Relaxed structures: Ca2Pd3Au

One point defect at a time was put into Ca2Pd3Au: Au-on-Pd antisite; C interstitial; H interstitial. The perfect cell has 24 atoms. Its lattice was held, and the atoms relaxed.

A neutral Au-on-Pd antisite in Ca2Pd3Au (R-3m), 24-atom cell, relaxed in r2SCAN:
{"group": "C2/m", "cell": {"a": 10.931, "b": 10.975, "c": 7.745, "beta": 90.33}, "sites": [["Au", "2b", 0, 0.5, 0], ["Au", "4h", 0, 0.2497, 0.5], ["Au", "4i", 0.2475, 0, 0.0012], ["Ca", "4i", 0.1243, 0, 0.3762], ["Ca", "4i", 0.1275, 0.5, 0.3793], ["Ca", "8j", 0.125, 0.2483, 0.1258], ["Pd", "2a", 0, 0, 0], ["Pd", "4f", 0.25, 0.25, 0.5], ["Pd", "8j", 0.1253, 0.125, 0.7499], ["Pd", "8j", 0.1254, 0.3743, 0.749]]}

A neutral Au-on-Pd antisite in Ca2Pd3Au (R-3m), 24-atom cell, relaxed in PBEsol:
{"group": "C2/m", "cell": {"a": 10.847, "b": 10.881, "c": 7.682, "beta": 90.25}, "sites": [["Au", "2b", 0, 0.5, 0], ["Au", "4h", 0, 0.2498, 0.5], ["Au", "4i", 0.2477, 0, 0.0008], ["Ca", "4i", 0.1245, 0, 0.3764], ["Ca", "4i", 0.1275, 0.5, 0.3793], ["Ca", "8j", 0.1249, 0.2482, 0.1257], ["Pd", "2a", 0, 0, 0], ["Pd", "4f", 0.25, 0.25, 0.5], ["Pd", "8j", 0.1252, 0.125, 0.7498], ["Pd", "8j", 0.1255, 0.3743, 0.749]]}

A neutral C interstitial in Ca2Pd3Au (R-3m), 24-atom cell, relaxed in r2SCAN:
{"group": "R3m", "cell": {"a": 10.975, "c": 13.36}, "sites": [["Au", "3a", 0, 0, 0.0013], ["Au", "9b", 0.1701, 0.3402, 0.3385], ["C", "3a", 0, 0, 0.2365], ["Ca", "3a", 0, 0, 0.4148], ["Ca", "3a", 0, 0, 0.6465], ["Ca", "9b", 0.1687, 0.3374, 0.7101], ["Ca", "9b", 0.1733, 0.3466, 0.9606], ["Pd", "9b", 0.089, 0.178, 0.1665], ["Pd", "9b", 0.1672, 0.0836, 0.8399], ["Pd", "18c", 0.0022, 0.2516, 0.505]]}

A neutral C interstitial in Ca2Pd3Au (R-3m), 24-atom cell, relaxed in PBEsol:
{"group": "R3m", "cell": {"a": 10.881, "c": 13.265}, "sites": [["Au", "3a", 0, 0, 0.0009], ["Au", "9b", 0.169, 0.3381, 0.3387], ["C", "3a", 0, 0, 0.2368], ["Ca", "3a", 0, 0, 0.4146], ["Ca", "3a", 0, 0, 0.6453], ["Ca", "9b", 0.1682, 0.3365, 0.7105], ["Ca", "9b", 0.1727, 0.3454, 0.9605], ["Pd", "9b", 0.0888, 0.1777, 0.166], ["Pd", "9b", 0.1672, 0.0836, 0.8392], ["Pd", "18c", 0.0021, 0.2515, 0.5056]]}

A neutral H interstitial in Ca2Pd3Au (R-3m), 24-atom cell, relaxed in r2SCAN:
25
Lattice="-5.4876 3.1683 -4.4533 5.4876 3.1683 -4.4533 0 -6.3365 -4.4533" pbc="T T T"
Pd -0.007 -1.598 -11.108
Pd 1.33 0.803 -11.131
Ca -2.769 -1.601 -9.504
Ca 2.691 -1.627 -9.407
Ca 0.007 3.159 -9.435
Au 2.696 1.603 -8.897
Au 0.004 6.266 -8.897
Ca -0.038 -0.003 -8.364
Pd 1.352 -2.4 -6.694
Pd 4.087 -2.41 -6.698
Pd -1.427 -2.327 -6.678
Pd -2.753 -0.002 -6.703
Pd 2.711 -0.027 -6.698
Pd 4.115 2.315 -6.677
Pd -1.379 2.359 -6.689
Pd 1.367 2.359 -6.655
H -0.94 -3.724 -5.849
Ca -0.017 -0.033 -5.051
Au 2.737 -1.601 -4.475
Au -0.03 3.138 -4.452
Ca 2.733 1.534 -3.911
Ca -2.739 1.574 -3.855
Ca -0.001 -3.182 -3.8
Pd 1.377 -0.818 -2.25
Pd 0.026 1.493 -2.224

A neutral H interstitial in Ca2Pd3Au (R-3m), 24-atom cell, relaxed in PBEsol:
25
Lattice="-5.4404 3.141 -4.4215 5.4404 3.141 -4.4215 0 -6.2821 -4.4215" pbc="T T T"
Pd 1.317 0.79 -11.051
Ca -2.751 -1.587 -9.439
Ca 2.677 -1.608 -9.357
Ca -0.001 3.128 -9.357
Au 2.679 1.574 -8.837
Au -0.006 6.226 -8.837
Ca -0.035 -0.01 -8.304
Pd 1.336 -2.383 -6.641
Pd 4.048 -2.389 -6.647
Pd -1.417 -2.312 -6.644
Pd -2.735 -0.005 -6.65
Pd 2.686 -0.03 -6.647
Pd -4.082 2.327 -6.65
Pd -1.372 2.337 -6.639
Pd 1.352 2.335 -6.617
Pd 4.073 2.297 -6.63
Pd -0.011 4.696 -6.617
H -0.874 -3.658 -5.785
Ca -0.019 -0.037 -5.017
Au 2.71 -1.589 -4.438
Au -0.025 3.114 -4.427
Ca 2.705 1.527 -3.882
Ca -2.721 1.557 -3.839
Ca 0.006 -3.15 -3.746
Pd 0.02 1.481 -2.223
